Relaxed structures: Fm-3m Pt(111) on P6222 NbGe2(0001)

3 cells of Pt(111) on 1 of NbGe2(0001), with [11-2] along [11-20]; the film is strained by +2.8% and +2.8% in the plane and −3.4% along its normal. The learned potential PET-MAD placed the film on the substrate, for up to three pairs of terminations. DFT then relaxed up to 6 Å on each side of the interface, with the rest of the substrate held and the rest of the film rigid, and the same atoms of each slab alone.

The interface (Ge12Nb6Pt18), relaxed in r2SCAN+rVV10:
36
Lattice="4.9569 0 0 -2.4785 4.2928 0 0 0 38.4" pbc="T T F"
Ge 0.006 1.468 6.96
Ge 2.458 2.823 6.952
Nb 2.479 0 7.184
Ge 3.76 0.718 9.288
Nb 1.235 2.145 9.335
Ge -1.288 3.57 9.281
Ge 1.214 0.701 11.552
Nb -1.239 2.146 11.552
Ge 1.265 3.592 11.552
Nb 2.477 0.001 13.828
Ge -0.002 1.408 13.806
Ge 2.479 2.888 13.808
Ge 3.774 0.711 16.054
Nb 1.235 2.151 16.079
Ge -1.302 3.593 16.059
Nb -1.238 2.154 18.28
Ge 1.353 0.757 18.355
Ge 1.109 3.568 18.352
Pt 2.501 4.248 20.229
Pt 2.49 1.406 20.568
Pt 0.026 2.828 20.564
Pt 4.154 1.374 22.744
Pt -0.852 4.245 22.745
Pt 1.693 2.853 22.761
Pt 0.842 1.373 24.938
Pt 0.841 4.24 24.937
Pt 3.331 2.8 24.962
Pt 2.504 1.373 27.104
Pt 0.026 2.804 27.104
Pt 2.504 4.235 27.104
Pt 4.157 1.375 29.274
Pt 1.679 2.806 29.274
Pt -0.8 4.237 29.274
Pt 0.853 1.378 31.481
Pt 3.331 2.809 31.481
Pt 0.853 4.24 31.481

The strained slab of Fm-3m Pt(111) alone (Pt18), relaxed in r2SCAN+rVV10:
18
Lattice="4.9569 0 0 -2.4785 4.2928 0 0 0 24" pbc="T T F"
Pt 2.484 1.38 6.569
Pt 0.005 2.811 6.569
Pt 2.484 4.242 6.569
Pt 4.138 1.385 8.776
Pt 1.66 2.816 8.776
Pt -0.819 4.247 8.776
Pt 0.841 1.396 10.934
Pt 3.319 2.827 10.934
Pt 0.841 4.258 10.934
Pt 2.494 1.397 13.087
Pt 0.015 2.828 13.087
Pt 2.494 4.259 13.087
Pt 4.147 1.399 15.257
Pt 1.669 2.83 15.257
Pt -0.81 4.261 15.257
Pt 0.843 1.403 17.464
Pt -1.636 2.833 17.464
Pt 0.842 4.264 17.464
